Relaxed point defects in LaBiOSe2 (P4/nmm)

Each is one defect in a periodic cell, named by the atoms that it adds and removes. Nearby atoms may have rearranged, and its site needn't be the most stable one. Unless it was free, the lattice is the bulk crystal's, which may come from another functional.

Mn in place of one Bi atom (Bi15La16MnO16Se32, atomic moments summing to 4 μB), relaxed in HSE06:
80
Lattice="8.2456 8.2456 0 -8.2456 8.2456 0 0 0 14.6341" pbc="T T T"
O -3.074 3.097 0.001
O -5.144 5.157 0.009
O -1.026 5.152 0.008
O 3.102 5.15 0.008
O -3.094 7.213 0.008
O 1.04 7.214 0.006
O 5.171 7.21 0.001
O -1.027 9.277 0.008
O 3.109 9.277 0.001
O -3.093 11.339 0.007
O 1.039 11.339 0.007
O -1.027 13.401 0.009
La 1.04 5.148 1.204
La -3.089 5.157 1.213
La -7.213 9.276 1.181
La -3.099 9.276 1.202
La 1.039 9.276 1.207
La 5.174 9.276 1.192
La -3.089 13.395 1.212
La 1.04 13.404 1.204
Se -1.018 3.069 2.774
Se 3.054 3.064 2.805
Se -5.19 7.243 2.803
Se -1.044 7.214 2.758
Se 3.087 7.215 2.755
Se 7.231 7.234 2.776
Se -1.044 11.335 2.759
Se 3.088 11.338 2.754
Bi -1.094 3.09 5.4
Bi 3.027 3.099 5.433
Bi -5.219 7.202 5.432
Bi -1.097 7.216 5.373
Bi 3.023 7.215 5.367
Bi 7.152 7.212 5.403
Bi -1.1 11.333 5.374
Bi 3.024 11.332 5.365
Se -3.066 5.161 5.776
Se 1.064 5.155 5.783
Se -3.067 9.272 5.79
Se 1.074 9.277 5.772
Se 5.192 9.275 5.772
Se -3.066 13.389 5.783
Se 1.065 13.392 5.781
Se -7.206 9.278 6.142
Se -1.062 3.078 8.831
Se 3.009 7.225 8.846
Se 7.184 7.238 8.829
Se 3.009 11.33 8.849
Se 2.914 3.017 8.877
Se -1.16 7.221 8.851
Se -5.33 7.293 8.88
Se -1.161 11.331 8.851
Mn -7.055 9.276 9.004
Bi -3.017 5.13 9.227
Bi 5.266 9.278 9.242
Bi -3.013 13.431 9.228
Bi 1.102 5.109 9.269
Bi -3.075 9.28 9.269
Bi 1.108 9.277 9.266
Bi 1.095 13.448 9.272
Se -7.118 9.281 11.533
Se -3.067 5.155 11.853
Se 1.051 5.164 11.891
Se -3.084 9.273 11.894
Se 1.07 9.279 11.884
Se 5.237 9.283 11.866
Se -3.069 13.4 11.853
Se 1.051 13.393 11.894
La -1.026 3.117 13.422
La -5.147 7.213 13.413
La -1.025 7.218 13.438
La 3.104 7.212 13.434
La -5.145 11.34 13.413
La -1.025 11.335 13.436
La 3.103 11.342 13.435
La -1.027 15.435 13.42
O -1.007 1.03 14.579
O 1.037 3.088 14.608
O -7.21 7.219 14.608
O -5.155 9.276 14.62

Mn in place of one Bi atom (Bi15La16MnO16Se32, charge -1, atomic moments summing to 4.6 μB), relaxed in HSE06:
80
Lattice="8.2456 8.2456 0 -8.2456 8.2456 0 0 0 14.6341" pbc="T T T"
O -1.03 1.031 0.017
O 1.037 3.097 0.016
O -7.208 7.21 0.016
O -5.142 9.276 0.014
O 3.099 9.277 -0.001
La 1.037 5.149 1.197
La -3.086 5.155 1.183
La -7.209 9.276 1.2
La -3.09 9.276 1.197
La 1.036 9.276 1.191
La 5.164 9.276 1.198
La -3.086 13.398 1.182
La 1.037 13.403 1.198
Se -1.015 3.077 2.783
Se 3.087 3.086 2.777
Se -5.159 7.221 2.779
Se -1.027 7.212 2.756
Se 3.095 7.215 2.754
Se -1.028 11.339 2.757
Se 3.096 11.339 2.756
Se -1.015 15.472 2.78
Bi -1.02 3.078 5.41
Bi 3.08 3.085 5.411
Bi -5.166 7.221 5.412
Bi -1.043 7.212 5.377
Bi 3.093 7.212 5.374
Bi 7.226 7.228 5.409
Bi -1.042 11.339 5.377
Bi 3.092 11.34 5.376
Se 5.12 5.146 5.77
Se -3.127 5.16 5.77
Se 1.001 5.16 5.767
Se -3.121 9.277 5.768
Se 1.003 9.276 5.761
Se 5.123 9.276 5.771
Se 1.001 13.394 5.767
Se 0.973 1.029 5.989
Se 2.933 3.028 8.799
Se -1.145 7.227 8.836
Se 3.013 7.226 8.832
Se -5.317 7.281 8.799
Se -1.146 11.321 8.832
Se 3.014 11.326 8.835
Se -1.057 3.073 8.851
Se 7.189 7.241 8.851
Bi -3.024 5.135 9.224
Bi 1.109 5.088 9.244
Bi -3.095 9.275 9.241
Bi 1.09 9.276 9.246
Bi -3.021 13.419 9.221
Bi 1.107 13.465 9.244
Bi 5.267 9.278 9.251
Mn -7.027 9.278 9.38
Se 1.023 1.029 11.85
Se -3.066 5.152 11.857
Se 1.061 5.158 11.871
Se -3.07 9.277 11.872
Se 1.05 9.276 11.87
Se 5.161 9.277 11.873
Se -3.066 13.403 11.854
Se 1.059 13.398 11.872
La -1.001 3.071 13.407
La -5.169 7.238 13.407
La -1.027 7.211 13.427
La 3.104 7.211 13.428
La -5.17 11.315 13.407
La -1.027 11.342 13.425
La 3.104 11.342 13.427
La -1.001 15.482 13.408
O -3.083 3.091 14.632
O -5.148 5.156 14.631
O -1.021 5.153 14.632
O 3.098 5.151 14.63
O -3.087 7.217 14.629
O 1.038 7.215 14.632
O 5.162 7.217 14.632
O -1.024 9.277 14.632
O -3.087 11.336 14.629
O 1.038 11.338 14.632
O -1.021 13.4 14.632

Mn in place of one Bi atom (Bi15La16MnO16Se32, charge -2, atomic moments summing to 4 μB), relaxed in HSE06:
80
Lattice="8.2456 8.2456 0 -8.2456 8.2456 0 0 0 14.6341" pbc="T T T"
O -5.191 9.274 0.005
La 0.985 1.029 1.186
La -3.137 5.149 1.173
La 0.985 5.146 1.187
La 5.109 5.154 1.173
La -3.141 9.274 1.191
La 0.987 9.274 1.185
La 5.114 9.274 1.183
La 0.985 13.402 1.187
Se -1.084 7.208 2.746
Se 3.041 7.209 2.746
Se -1.084 11.336 2.746
Se 3.041 11.335 2.747
Se -1.078 3.084 2.768
Se 3.02 3.069 2.786
Se -5.224 7.233 2.791
Se 7.168 7.219 2.769
Bi -1.059 3.09 5.417
Bi 3.052 3.075 5.431
Bi -5.196 7.237 5.436
Bi -1.058 7.211 5.383
Bi 3.062 7.213 5.385
Bi 7.185 7.223 5.418
Bi -1.059 11.346 5.384
Bi 3.06 11.346 5.386
Se 1.218 5.148 5.823
Se -2.905 5.151 5.819
Se -2.893 9.278 5.816
Se 1.218 9.28 5.815
Se 5.326 9.282 5.823
Se -2.908 13.409 5.816
Se 1.214 13.412 5.822
Se -7.007 9.28 6.115
Se -0.823 3.015 8.793
Se -0.876 7.215 8.829
Se 3.265 7.223 8.821
Se -0.877 11.344 8.829
Se 3.264 11.337 8.821
Se -0.823 15.548 8.797
Se -5.057 7.258 8.854
Se -5.056 11.301 8.852
Bi 0.978 5.083 9.237
Bi 5.12 5.143 9.214
Bi -3.127 5.171 9.215
Bi -3.156 9.281 9.243
Bi 1.01 9.28 9.236
Bi 5.183 9.281 9.232
Bi 0.978 13.476 9.237
Mn 0.921 1.038 9.342
Se 1.031 1.03 11.824
Se -3.141 5.153 11.86
Se 0.973 5.158 11.878
Se 5.105 5.155 11.859
Se -3.122 9.274 11.879
Se 0.98 9.273 11.874
Se 5.103 9.274 11.875
Se 0.973 13.39 11.878
La -1.051 3.069 13.39
La 3.029 3.068 13.394
La -5.218 7.235 13.394
La -1.078 7.209 13.417
La 3.052 7.21 13.412
La 7.195 7.235 13.391
La -1.078 11.339 13.416
La 3.052 11.339 13.412
O 0.988 3.093 14.632
O -1.073 5.146 14.618
O 3.047 5.148 14.62
O -3.139 7.214 14.62
O 0.988 7.212 14.62
O 5.114 7.215 14.612
O -1.074 9.274 14.626
O 3.049 9.274 14.621
O 7.171 9.274 14.628
O -3.138 11.334 14.619
O 0.988 11.336 14.62
O 5.114 11.333 14.612
O -1.073 13.402 14.618
O 3.047 13.4 14.62
O 0.988 15.455 14.633
